Relaxed structures from a DFT study of interstitial Ru in ScAl7N8 (Cm)

They can include metastable forms and reference structures, such as a clean host or a free molecule. Learned potentials proposed many of the starting structures, and made any amorphous part.

A periodic cell (Al28N32RuSc4, charge -2), relaxed in r2SCAN:
65
Lattice="-5.0116 6.3218 5.4805 5.0116 6.3218 -5.4805 -5.0257 6.3218 -5.484" pbc="T T T"
Al 0.055 10.944 -8.22
N -0.664 9.478 -7.285
Al -2.414 12.631 -7.278
N -0.516 12.608 -7.314
Al -2.532 9.475 -7.234
N -2.819 6.342 -5.463
N -2.806 12.592 -5.47
Al -0.001 6.349 -5.439
N 1.913 6.339 -5.431
Al -4.999 9.482 -5.404
N -3.054 9.473 -5.384
Sc 0.05 9.476 -5.413
N 2.119 9.482 -5.41
Al -0.007 12.602 -5.443
Sc -4.891 12.889 -5.396
Sc -4.906 18.728 -5.396
Ru -4.149 15.758 -4.703
N -0.57 7.816 -4.458
N -5.58 7.901 -4.549
Al -2.438 7.884 -4.521
Al 2.581 7.882 -4.532
N -5.58 11.063 -4.549
Al -2.435 11.061 -4.521
N -0.566 11.133 -4.458
Al -2.371 14.151 -4.495
N -5.91 14.339 -4.376
N -5.905 17.278 -4.384
Al -4.993 7.835 -2.791
N -3.124 7.821 -2.759
Al -4.995 11.121 -2.791
N -3.126 11.134 -2.759
Al 0.012 7.916 -2.692
N 1.957 7.894 -2.707
Al 0.012 11.044 -2.693
Al -4.954 14.328 -2.732
N 1.885 4.746 -2.595
N -2.994 4.752 -2.597
Al 0.009 4.79 -2.597
N -2.987 14.204 -2.582
N -5.476 9.477 -2.089
Al -2.747 9.478 -2.01
N -0.845 9.481 -2.045
Al -7.398 9.476 -1.877
Al -2.407 3.156 -1.757
N -0.515 3.16 -1.757
Al -2.493 6.338 -1.753
N -0.611 6.385 -1.824
Al -7.429 12.64 -1.795
Al -2.49 12.616 -1.756
N -0.609 12.572 -1.822
N -5.529 12.668 -1.826
Al -1.038 9.488 -0.187
N -2.967 9.481 -0.057
N -7.273 9.481 -0.048
Sc -5.221 9.481 -0.004
N -3.104 6.298 0.05
Al -2.43 4.759 0.95
Al -7.385 11.105 0.99
Al -2.72 11.108 1.049
N -5.457 7.738 1.099
Al -2.719 7.851 1.051
N -5.456 11.217 1.103
N -3.057 4.737 2.776
Al -5.009 7.848 2.883
N -3.132 7.883 2.89

A periodic cell (Al28N32RuSc4, charge -3, atomic moments summing to 0.5 μB), relaxed in r2SCAN:
65
Lattice="-5.0116 6.3218 5.4805 5.0116 6.3218 -5.4805 -5.0257 6.3218 -5.484" pbc="T T T"
Al 0.034 11.118 -8.261
N -0.486 9.492 -7.546
Al 2.351 9.485 -7.452
N -0.491 12.698 -7.37
Al -2.387 9.518 -7.331
Al -2.386 12.694 -7.321
Al -2.744 15.797 -7.234
Sc -0.152 9.447 -5.505
N 2.047 9.438 -5.545
N -2.284 9.511 -5.469
N -2.726 12.763 -5.515
N -2.892 6.383 -5.413
Sc -4.968 6.456 -5.373
Al -5.023 15.753 -5.387
Sc -4.861 12.357 -5.348
N -3.107 15.846 -5.347
Al 2.296 7.831 -4.47
Al -2.331 7.911 -4.475
Ru -4.085 10.009 -4.517
N -0.203 11.246 -4.532
Al -2.153 11.259 -4.546
N -5.56 14.193 -4.51
Al -2.402 14.279 -4.54
N -5.599 17.329 -4.529
N -0.435 7.714 -4.406
N -5.901 7.943 -4.432
N -6.06 10.979 -4.326
Al -5.007 8.096 -2.794
Al -4.987 14.166 -2.771
N -3.101 14.165 -2.757
Al 0.013 4.734 -2.684
N -3.109 4.808 -2.738
N 1.962 4.762 -2.709
N -3.026 7.924 -2.676
N 1.851 7.859 -2.661
N -2.204 11.125 -2.689
Al 0.007 7.8 -2.609
Al -5.253 10.928 -2.605
Al -0.204 11.131 -2.608
N -0.776 3.18 -1.962
N -0.612 6.243 -1.81
Al -2.484 6.336 -1.778
N -5.935 9.374 -1.803
Al -2.389 9.529 -1.8
Al -7.544 12.681 -1.781
N -5.632 12.668 -1.804
Al -2.387 12.693 -1.787
N -0.499 12.852 -1.791
N -0.444 9.378 -1.729
Al -0.963 3.166 -0.066
Sc -4.935 9.57 -0.071
N -3.07 6.414 0.007
Al -4.959 6.458 -0.043
N -2.842 9.473 0.049
Al -4.994 12.571 0.003
N -3.081 12.598 -0.002
Al -2.44 11.059 0.938
Al -2.895 4.81 1.047
N -5.537 7.899 0.996
Al -2.4 7.9 0.95
Al -7.471 11.106 0.964
N -5.605 11.143 1.027
Al -4.958 7.994 2.756
N -3.047 7.961 2.777
N -3.255 4.795 2.928

A periodic cell (Al28N32RuSc4, charge -4), relaxed in r2SCAN:
65
Lattice="-5.0116 6.3218 5.4805 5.0116 6.3218 -5.4805 -5.0257 6.3218 -5.484" pbc="T T T"
Al 0.028 11.067 -8.309
N -0.589 9.496 -7.386
Al -2.378 12.6 -7.31
N -0.478 12.648 -7.286
Al -2.5 9.468 -7.248
Ru -4.266 15.535 -6.043
Al -0.014 6.36 -5.484
Al -4.931 9.48 -5.458
N 2.131 9.475 -5.467
N -2.761 12.613 -5.451
Al 0.011 12.58 -5.462
Sc -4.87 13.029 -5.533
N -2.989 9.438 -5.402
Sc 0.057 9.454 -5.442
Sc -5.049 18.649 -5.398
N -5.507 7.922 -4.602
Al 2.654 7.857 -4.639
N -5.502 11.068 -4.622
Al -2.434 7.828 -4.521
N -0.564 7.799 -4.475
Al -2.422 11.043 -4.531
N -0.546 11.11 -4.488
Al -2.331 14.177 -4.53
N -5.983 14.221 -4.232
N 3.728 4.937 -4.148
N 2.091 7.787 -2.865
Al -4.978 7.866 -2.811
Al -4.972 11.079 -2.836
N -3.097 11.058 -2.761
N -3.059 14.213 -2.751
N -3.105 7.85 -2.747
Al 0.116 7.875 -2.678
Al 0.092 11.018 -2.713
Al -4.993 14.237 -2.71
N -2.982 4.688 -2.633
Al -0.045 4.741 -2.581
N 1.801 4.717 -2.424
N -5.532 9.482 -2.101
N -0.719 9.461 -2.105
Al -7.419 9.473 -1.97
N -0.663 6.332 -1.908
Al -2.541 9.45 -1.894
Al -2.502 12.607 -1.86
N -0.629 12.558 -1.907
Al -2.425 3.122 -1.808
N -0.553 3.094 -1.785
Al -2.501 6.309 -1.824
Al -7.424 12.621 -1.811
N -5.527 12.615 -1.831
N -3.123 12.762 -0.117
N -3.098 6.26 -0.021
N -2.94 9.438 0.004
N -7.272 9.47 0.046
Sc -5.21 9.495 -0.017
N -7.827 12.608 0
Al -1.09 9.635 0.559
Al -2.352 4.762 0.856
Al -7.981 10.959 0.928
Al -2.789 7.778 1.036
N -5.387 7.732 1.073
N -5.042 11.19 1.059
Al -3.091 11.224 1.092
N -2.968 4.798 2.647
Al -4.989 7.822 2.874
N -3.136 7.87 2.908

A periodic cell (Al28N32RuSc4, atomic moments summing to 1.8 μB), relaxed in r2SCAN:
65
Lattice="-5.0116 6.3218 5.4805 5.0116 6.3218 -5.4805 -5.0257 6.3218 -5.484" pbc="T T T"
Al 0.029 10.998 -8.196
N -0.652 9.49 -7.315
Al -2.418 12.643 -7.282
N -0.518 12.627 -7.309
Al -2.527 9.482 -7.241
N -2.826 12.595 -5.469
Al 0.034 12.581 -5.46
N -2.916 6.295 -5.432
Al 0.031 6.36 -5.424
N 1.946 6.356 -5.448
Al -5.005 9.498 -5.419
N -3.059 9.465 -5.404
Sc 0.03 9.473 -5.415
N 2.097 9.486 -5.444
Sc -4.919 12.837 -5.405
Sc -5.007 18.849 -5.418
Ru -4.071 15.583 -4.702
N -0.594 7.812 -4.454
N -5.598 7.949 -4.526
Al -2.467 7.874 -4.525
Al 2.566 7.915 -4.526
Al -2.45 11.047 -4.534
N -5.587 11.055 -4.534
N -0.579 11.136 -4.464
Al -2.251 14.071 -4.494
N -5.888 14.318 -4.354
N -5.82 17.269 -4.412
Al -4.983 7.859 -2.774
Al -4.997 11.102 -2.779
N -3.123 11.125 -2.761
N -3.032 4.759 -2.659
N -3.11 7.85 -2.746
Al 0.01 7.915 -2.689
N 1.948 7.901 -2.703
Al 0.001 11.066 -2.707
N -3.079 14.241 -2.699
Al -5.068 14.253 -2.658
Al 0.03 4.79 -2.603
N 1.908 4.754 -2.612
N -5.498 9.48 -2.049
Al -2.689 9.491 -1.994
Al -7.397 9.476 -1.892
N -0.767 9.499 -1.948
N -0.645 12.614 -1.863
Al -2.431 3.172 -1.787
N -0.533 3.163 -1.781
Al -2.491 6.339 -1.774
N -0.61 6.374 -1.831
Al -7.464 12.613 -1.766
N -5.557 12.632 -1.78
Al -2.526 12.641 -1.8
Al -1.059 9.464 -0.109
N -3.076 6.285 0.036
N -7.293 9.488 -0.021
Sc -5.157 9.493 0
N -2.953 9.486 -0.03
Al -2.437 4.744 0.951
Al -7.319 11.142 1.028
Al -2.677 11.126 1.047
N -5.395 7.741 1.069
Al -2.724 7.826 1.059
N -5.435 11.219 1.089
N -3.074 4.734 2.785
Al -4.98 7.869 2.872
N -3.11 7.872 2.9

A periodic cell (Al28N32RuSc4, charge -2), relaxed in r2SCAN:
65
Lattice="-5.0116 6.3218 5.4805 5.0116 6.3218 -5.4805 -5.0257 6.3218 -5.484" pbc="T T T"
Al 0.02 11.062 -8.314
N -0.487 9.442 -7.604
Al -2.34 9.409 -7.513
Al 2.433 9.458 -7.397
Al -2.428 12.606 -7.305
N -0.528 12.581 -7.286
Al -2.535 15.779 -7.262
Ru -4.187 9.77 -6.199
N -2.895 6.343 -5.467
Sc -4.991 6.554 -5.468
N -2.277 9.435 -5.492
N 2.095 9.441 -5.454
Sc -0.176 9.464 -5.528
Sc -4.938 12.237 -5.523
N -2.835 12.629 -5.478
Al -0.026 12.651 -5.457
Al -4.992 15.756 -5.47
N -3.045 15.79 -5.43
Al -2.395 11.05 -4.553
N -5.546 14.176 -4.623
N -5.549 17.344 -4.62
Al -2.337 7.862 -4.527
Al -2.468 14.189 -4.546
N -0.389 7.738 -4.429
Al 2.179 7.745 -4.424
N -0.428 11.179 -4.419
N -6.018 7.777 -4.218
N -6.012 11.062 -4.207
Al -4.982 14.149 -2.85
N -3.125 4.747 -2.766
N 2.027 4.77 -2.838
N -3.113 7.895 -2.769
N -3.115 14.17 -2.767
Al 0.013 4.749 -2.725
Al -5.038 7.873 -2.676
Al -5.029 11.023 -2.684
N -3.096 11.033 -2.748
Al -0.021 7.856 -2.614
N 1.836 7.865 -2.567
Al -0.026 11.079 -2.622
N -0.752 3.143 -2.109
Al -2.549 6.29 -1.85
N -0.698 6.3 -1.924
N -5.641 9.446 -1.864
Al -2.531 12.635 -1.854
N -0.659 12.668 -1.893
Al -2.481 9.46 -1.85
N -0.595 9.467 -1.815
Al -7.449 12.62 -1.822
N -5.55 12.64 -1.805
N -3.133 6.331 -0.045
N -2.917 9.444 -0.018
Al -5.014 12.583 0.005
N -3.117 12.559 -0.049
Sc -4.99 9.464 0.069
Al -0.967 3.087 0.444
Al -2.392 7.83 0.846
Al -2.402 11.048 0.852
Al -7.493 11.07 0.935
N -5.605 7.795 0.989
N -5.622 11.146 0.975
Al -2.805 4.823 1.052
N -3.001 7.796 2.643
Al -4.964 7.89 2.754
N -3.181 4.727 2.916

A periodic cell (Al28N32RuSc4, charge -3, atomic moments summing to 0.5 μB), relaxed in r2SCAN:
65
Lattice="-5.0116 6.3218 5.4805 5.0116 6.3218 -5.4805 -5.0257 6.3218 -5.484" pbc="T T T"
Al 0.096 10.905 -8.259
N -0.656 9.473 -7.289
Al -2.402 12.626 -7.279
N -0.506 12.59 -7.322
Al -2.522 9.475 -7.238
N -2.776 6.343 -5.462
N -2.769 12.603 -5.465
N 1.901 6.335 -5.423
Al -0.014 6.356 -5.442
Al -4.985 9.479 -5.396
N -3.037 9.476 -5.378
Sc 0.049 9.476 -5.412
N 2.12 9.48 -5.401
Al -0.02 12.593 -5.439
Sc -4.87 12.917 -5.394
Sc -4.87 18.68 -5.409
Ru -4.2 15.791 -4.766
N -5.573 7.889 -4.563
N -5.573 11.067 -4.561
Al -2.422 7.881 -4.511
Al 2.591 7.876 -4.535
Al -2.418 11.069 -4.51
Al -2.39 14.171 -4.455
N -0.553 7.821 -4.439
N -0.55 11.128 -4.431
N -5.955 14.354 -4.417
N -5.936 17.254 -4.402
Al -5.012 7.822 -2.8
N -3.146 7.804 -2.766
Al -5.009 11.135 -2.799
N -3.144 11.152 -2.765
Al -4.903 14.369 -2.797
Al 0.022 7.927 -2.655
N 1.977 7.888 -2.712
N 1.879 4.747 -2.59
N -2.944 4.756 -2.559
Al 0.001 4.798 -2.588
Al 0.027 11.021 -2.642
N -2.924 14.203 -2.541
N -5.476 9.478 -2.088
N -0.932 9.472 -2.091
Al -2.819 9.477 -2.034
Al -7.424 9.479 -1.857
N -0.605 6.39 -1.818
N -0.607 12.567 -1.82
Al -7.414 12.652 -1.799
N -5.517 12.689 -1.843
Al -2.379 3.159 -1.735
N -0.492 3.162 -1.745
Al -2.481 6.346 -1.741
Al -2.478 12.61 -1.736
Al -1.117 9.484 -0.238
N -3.025 9.486 -0.074
N -7.282 9.475 -0.025
Sc -5.245 9.475 -0.002
N -3.115 6.297 0.052
Al -2.422 4.761 0.946
Al -2.75 7.855 1.045
Al -7.394 11.094 1.019
Al -2.74 11.102 1.05
N -5.448 7.737 1.104
N -5.447 11.216 1.105
N -3.03 4.747 2.767
Al -5.018 7.841 2.894
N -3.139 7.886 2.89

A periodic cell (Al28N32RuSc4, charge -1, atomic moments summing to 0.8 μB), relaxed in r2SCAN:
65
Lattice="-5.0116 6.3218 5.4805 5.0116 6.3218 -5.4805 -5.0257 6.3218 -5.484" pbc="T T T"
Al 0.039 10.96 -8.201
N -0.654 9.477 -7.293
Al -2.426 12.641 -7.266
N -0.524 12.613 -7.301
Al -2.524 9.476 -7.234
N -2.848 6.325 -5.448
N 1.935 6.337 -5.432
Al 0.022 6.355 -5.445
Al -4.999 9.479 -5.41
N -3.052 9.477 -5.39
Sc 0.034 9.476 -5.408
N 2.103 9.478 -5.423
N -2.844 12.627 -5.45
Al 0.023 12.599 -5.446
Sc -4.932 12.848 -5.405
Sc -4.935 18.753 -5.405
Ru -4.141 15.793 -4.76
N -0.577 7.806 -4.465
N -5.588 7.908 -4.544
Al -2.448 7.882 -4.523
Al 2.575 7.891 -4.526
N -5.587 11.049 -4.544
Al -2.448 11.07 -4.524
N -0.577 11.148 -4.466
Al -2.32 14.13 -4.449
N -5.873 14.347 -4.386
N -5.871 17.251 -4.387
Al -5.004 7.841 -2.784
N -3.135 7.823 -2.759
Al -5.004 11.114 -2.784
N -3.134 11.131 -2.759
Al 0.007 7.909 -2.701
N 1.95 7.898 -2.698
Al 0.007 11.047 -2.703
Al -4.972 14.316 -2.721
N -3.01 4.752 -2.621
Al 0.021 4.784 -2.598
N 1.896 4.75 -2.594
N -3.008 14.203 -2.618
N -5.496 9.478 -2.059
N -0.844 9.478 -2.051
Al -2.744 9.477 -2.023
Al -7.418 9.478 -1.863
Al -2.415 3.156 -1.765
N -0.521 3.156 -1.767
Al -2.496 6.338 -1.765
N -0.614 6.376 -1.834
Al -7.438 12.635 -1.785
Al -2.497 12.616 -1.765
N -0.615 12.58 -1.834
N -5.536 12.663 -1.82
Al -1.046 9.478 -0.204
N -2.96 9.478 -0.055
N -3.076 6.296 0.047
N -7.297 9.478 -0.002
Sc -5.185 9.478 0.007
Al -2.436 4.743 0.954
Al -7.332 11.143 1.031
N -5.434 7.74 1.089
Al -2.695 7.848 1.054
Al -2.695 11.107 1.054
N -5.433 11.214 1.09
N -3.062 4.735 2.782
Al -4.991 7.85 2.882
N -3.117 7.881 2.887

A periodic cell (Al28N32RuSc4, charge -1, atomic moments summing to 0.9 μB), relaxed in r2SCAN:
65
Lattice="-5.0116 6.3218 5.4805 5.0116 6.3218 -5.4805 -5.0257 6.3218 -5.484" pbc="T T T"
Al 0.03 11.065 -8.307
N -0.475 9.447 -7.588
Al -2.319 9.416 -7.534
Al 2.429 9.457 -7.388
Al -2.436 12.597 -7.297
N -0.536 12.58 -7.284
Al -2.536 15.774 -7.267
Ru -4.196 9.667 -6.231
N -2.902 6.343 -5.468
Sc -4.998 6.531 -5.469
N -2.317 9.455 -5.478
Sc -0.166 9.462 -5.517
Sc -4.989 12.339 -5.495
N -2.885 12.59 -5.466
Al -4.991 15.768 -5.471
N 2.098 9.448 -5.443
N -3.049 15.78 -5.436
N -5.554 14.197 -4.608
N -5.555 17.341 -4.607
Al -2.341 7.857 -4.518
Al -2.353 11.064 -4.51
Al -2.481 14.178 -4.549
N -0.411 7.738 -4.432
Al 2.201 7.741 -4.422
N -0.421 11.181 -4.422
N -5.996 7.795 -4.232
N -5.993 11.083 -4.226
N -3.112 4.74 -2.766
Al 0.023 4.769 -2.774
N 2.009 4.759 -2.833
N -3.11 7.889 -2.765
Al -4.973 14.154 -2.834
N -3.105 14.172 -2.762
Al -5.036 7.87 -2.677
Al -5.029 11.031 -2.68
N -3.099 11.032 -2.747
Al -0.016 7.859 -2.623
N 1.841 7.853 -2.57
Al -0.016 11.071 -2.62
N -0.724 3.141 -2.059
Al -2.542 6.287 -1.855
N -0.679 6.288 -1.919
N -5.646 9.45 -1.881
Al -2.48 9.457 -1.85
N -0.656 12.661 -1.899
N -0.592 9.463 -1.813
Al -7.449 12.623 -1.821
N -5.549 12.644 -1.807
Al -2.529 12.633 -1.848
Al -5.02 6.328 0.014
N -3.119 6.336 -0.048
N -2.924 9.448 -0.021
Sc -4.999 9.458 0.048
Al -5.015 12.587 0.002
N -3.116 12.561 -0.043
Al -0.979 3.111 0.455
Al -2.405 7.845 0.846
Al -2.409 11.045 0.851
Al -7.502 11.064 0.926
N -5.618 7.787 0.975
N -5.63 11.138 0.962
Al -2.799 4.835 1.055
N -3.002 7.802 2.641
Al -4.964 7.866 2.725
N -3.17 4.728 2.91

A periodic cell (Al56N64RuSc8, charge +2), relaxed in r2SCAN:
129
Lattice="-10.0372 -6.3218 -0.0035 10.0372 -6.3218 0.0035 0.0141 -6.3218 10.9645" pbc="T T T"
N -2.949 -9.483 0.002
Al 0.051 -9.483 0.031
N 2.011 -9.483 0.027
Al -5.066 -6.367 0.003
Sc -10.026 -6.324 0.001
N -7.961 -6.328 0.005
Sc 0.011 -6.32 0.004
N 2.076 -6.316 0.009
Al 4.971 -6.277 0.007
N -2.963 -3.161 0.008
N 1.976 -3.161 0.023
Sc 5.017 -3.161 0.004
Al 7.389 -7.689 0.819
Al -2.648 -4.955 0.815
Al 2.56 -11.082 0.952
Al -2.455 -11.006 0.952
N -0.57 -10.977 0.989
Al -2.455 -7.959 0.952
N -0.57 -7.988 0.989
Al -7.486 -7.895 0.955
Al 2.559 -7.883 0.952
N -5.621 -7.831 1.004
N 4.463 -7.794 0.989
N -5.574 -4.85 0.985
N 4.417 -4.814 1.007
N -0.631 -4.652 0.992
Al 2.552 -4.75 0.958
N -0.631 -1.67 0.991
Ru -1.788 -3.161 1.852
Al 0.078 -14.179 2.801
Al -4.983 -11.076 2.755
N -3.072 -11.078 2.756
Al 0.051 -11.031 2.752
N 1.963 -11.048 2.763
N -8.092 -7.918 2.767
Al -4.983 -7.889 2.755
N -3.072 -7.888 2.757
Al 0.052 -7.934 2.752
N 1.963 -7.918 2.763
Al 5.031 -7.881 2.757
N 6.975 -7.884 2.765
Al -5.006 -4.762 2.753
N -3.062 -4.76 2.761
Al 0.079 -4.786 2.801
N 1.945 -4.726 2.77
N -0.619 -9.483 3.548
N -5.63 -6.32 3.549
N 4.407 -6.323 3.553
N -0.661 -3.161 3.588
Al -2.417 -12.615 3.679
N -0.51 -12.624 3.676
Al 2.524 -12.638 3.658
Al -7.437 -9.483 3.674
N -5.529 -9.483 3.67
Al -2.504 -9.483 3.651
Al 2.586 -9.483 3.673
N 4.53 -9.483 3.684
Al -2.417 -6.351 3.679
N -0.51 -6.341 3.676
Al 2.524 -6.327 3.658
Al 7.345 -9.482 3.915
Sc 0.013 -15.804 5.505
N -2.945 -12.65 5.489
N 1.987 -12.65 5.503
Al 0.041 -12.647 5.532
Sc 5.014 -12.645 5.496
N -7.964 -9.483 5.486
Al -4.976 -9.483 5.519
N -3.021 -9.483 5.504
Sc -0.001 -9.482 5.487
N 2.076 -9.483 5.491
N -2.945 -6.315 5.489
Al 0.041 -6.319 5.531
N 1.987 -6.316 5.503
Sc 5.014 -6.321 5.496
Al 4.973 -9.483 5.579
N 6.924 -9.482 5.655
Al 2.563 -14.239 6.436
Al -2.465 -11.077 6.435
Al 2.537 -11.06 6.441
Al -7.474 -11.049 6.432
Al -2.465 -7.889 6.435
Al 2.537 -7.906 6.44
Al -2.466 -14.192 6.475
N -0.585 -14.138 6.485
N -0.581 -11.159 6.477
Al 7.572 -11.095 6.479
N -5.593 -10.969 6.475
N 4.41 -10.987 6.496
N -5.593 -7.996 6.474
N 4.41 -7.979 6.496
N -0.582 -7.806 6.478
N -0.585 -4.827 6.484
Al 0.038 -14.212 8.246
N 1.941 -14.213 8.242
Al -9.999 -11.075 8.242
N -8.096 -11.075 8.239
Al 0.03 -11.093 8.231
N 1.93 -11.076 8.249
Al -4.988 -11.047 8.233
Al 5.042 -11.043 8.243
Al -4.988 -7.919 8.232
Al 0.03 -7.872 8.232
N 1.929 -7.89 8.249
Al 5.042 -7.922 8.243
N -3.088 -14.245 8.251
N -3.076 -11.054 8.252
N 6.949 -11.042 8.255
N -3.076 -7.911 8.252
N -0.626 -12.65 9.05
N -5.641 -9.483 9.025
N 4.39 -9.483 9.042
N -0.626 -6.315 9.05
Al -2.43 -15.805 9.146
Al 2.512 -15.805 9.123
Al -2.51 -12.669 9.095
Al -7.465 -12.643 9.13
N -5.557 -12.645 9.133
Al 2.572 -12.645 9.133
N 4.48 -12.642 9.137
Al 7.527 -12.618 9.098
Al -2.426 -9.483 9.119
N -0.521 -9.483 9.133
Al 2.514 -9.483 9.119
N -0.512 -15.805 9.159
N -3.101 -12.776 10.916
N 6.936 -12.512 10.92
Al 0.095 -9.483 10.916
Sc 4.988 -15.805 10.956

A periodic cell (Al56N64RuSc8, charge +4, atomic moments summing to 1.7 μB), relaxed in r2SCAN:
129
Lattice="-10.0372 -6.3218 -0.0035 10.0372 -6.3218 0.0035 0.0141 -6.3218 10.9645" pbc="T T T"
Al 0.052 -9.483 0.011
N 2.013 -9.483 0.013
N -7.99 -6.339 0.002
Sc -0.014 -6.303 -0.001
N 2.047 -6.305 0.006
N 1.969 -3.161 0.027
Sc -0.014 -0.02 -0.001
N -2.948 -3.16 0.122
Al 7.37 -7.7 0.822
Al -2.668 -4.944 0.817
Al 2.536 -11.086 0.926
Al -2.438 -11.004 0.948
Al -2.438 -7.961 0.948
Al -7.451 -7.894 0.931
Al 2.536 -7.88 0.927
N 4.446 -7.781 0.95
N -5.591 -4.863 0.945
Al 2.585 -4.749 0.935
N -0.544 -10.986 0.987
N -0.544 -7.98 0.987
N -5.595 -7.831 0.993
N 4.442 -4.813 0.997
N -0.681 -4.608 1.054
N -0.681 -1.714 1.054
Ru -1.721 -3.161 2.079
Al -4.963 -11.058 2.747
N -8.035 -7.902 2.748
Al -4.963 -7.908 2.746
N 6.946 -7.894 2.73
Al 4.956 -7.796 2.696
Al -5.081 -4.847 2.692
N -3.091 -4.75 2.726
Al 0.175 -14.089 2.78
N -3.052 -11.08 2.752
Al 0.073 -11.018 2.752
N 2.003 -11.043 2.765
N -3.052 -7.886 2.752
Al 0.074 -7.948 2.752
N 2.003 -7.923 2.765
Al 0.175 -4.876 2.78
N 2.002 -4.742 2.751
N -0.447 -3.161 3.449
N -0.596 -9.483 3.554
N -5.619 -6.349 3.556
N 4.418 -6.295 3.561
Al -2.405 -12.601 3.687
N -0.496 -12.619 3.677
Al 2.544 -12.635 3.675
Al -7.419 -9.483 3.674
N -5.517 -9.483 3.667
Al -2.486 -9.483 3.655
Al 2.604 -9.483 3.675
N 4.663 -9.483 3.679
Al -2.405 -6.365 3.686
N -0.496 -6.346 3.677
Al 2.544 -6.33 3.675
Al 6.637 -9.482 3.82
N 1.986 -12.653 5.502
Sc 5.025 -12.656 5.507
Sc -5.013 -12.631 5.504
N -2.938 -12.647 5.482
Al 0.046 -12.643 5.544
N -7.991 -9.483 5.471
Al -4.964 -9.483 5.516
N -3.014 -9.483 5.502
Sc 0.023 -9.482 5.497
N 2.124 -9.482 5.482
Sc 10.023 -9.482 5.488
N -2.938 -6.318 5.481
Al 0.045 -6.322 5.544
N 1.986 -6.312 5.502
N 6.895 -9.483 5.602
Al 4.914 -9.482 5.706
Al -2.476 -14.205 6.446
Al 2.559 -14.246 6.433
Al -2.459 -11.068 6.437
Al 7.562 -11.082 6.449
Al -7.479 -11.04 6.429
Al -2.459 -7.897 6.438
N -0.591 -14.148 6.469
N -0.576 -11.154 6.482
Al 2.526 -11.073 6.455
N -5.595 -10.962 6.469
N 4.394 -11.017 6.519
N -5.595 -8.003 6.469
Al 2.526 -7.891 6.455
N 4.394 -7.948 6.52
N -0.576 -7.811 6.482
N -0.591 -4.817 6.468
N -3.087 -14.249 8.232
Al 0.038 -14.216 8.235
N 1.937 -14.21 8.235
Al -9.999 -11.071 8.232
N -8.1 -11.078 8.231
Al 0.03 -11.089 8.236
Al -4.994 -11.048 8.227
N 6.95 -11.039 8.235
Al -4.994 -7.917 8.227
Al 0.03 -7.876 8.237
Al -4.994 -14.234 8.254
N 1.921 -11.072 8.256
Al 5.043 -11.053 8.258
N -3.076 -11.049 8.265
N -3.077 -7.917 8.265
N 1.921 -7.893 8.257
N -0.624 -12.651 9.048
N -5.64 -9.483 9.019
N 4.396 -9.483 9.043
N -0.625 -6.314 9.048
Al -2.425 -15.805 9.133
N -0.511 -15.804 9.147
Al 2.507 -15.805 9.104
Al -2.508 -12.677 9.079
Al -7.472 -12.643 9.124
N -5.561 -12.642 9.135
Al 2.565 -12.645 9.127
N 4.476 -12.646 9.138
Al 7.529 -12.612 9.082
Al -2.431 -9.483 9.132
Al 2.52 -9.483 9.115
N -0.534 -9.483 9.164
Sc 4.96 -15.804 10.941
N -3.076 -12.767 10.912
Al -5.034 -12.702 10.943
Al 5.003 -12.586 10.948
N 6.961 -12.521 10.915
Al 0.103 -9.483 10.923
Sc -4.972 -15.805 10.954
N -2.907 -15.805 10.961
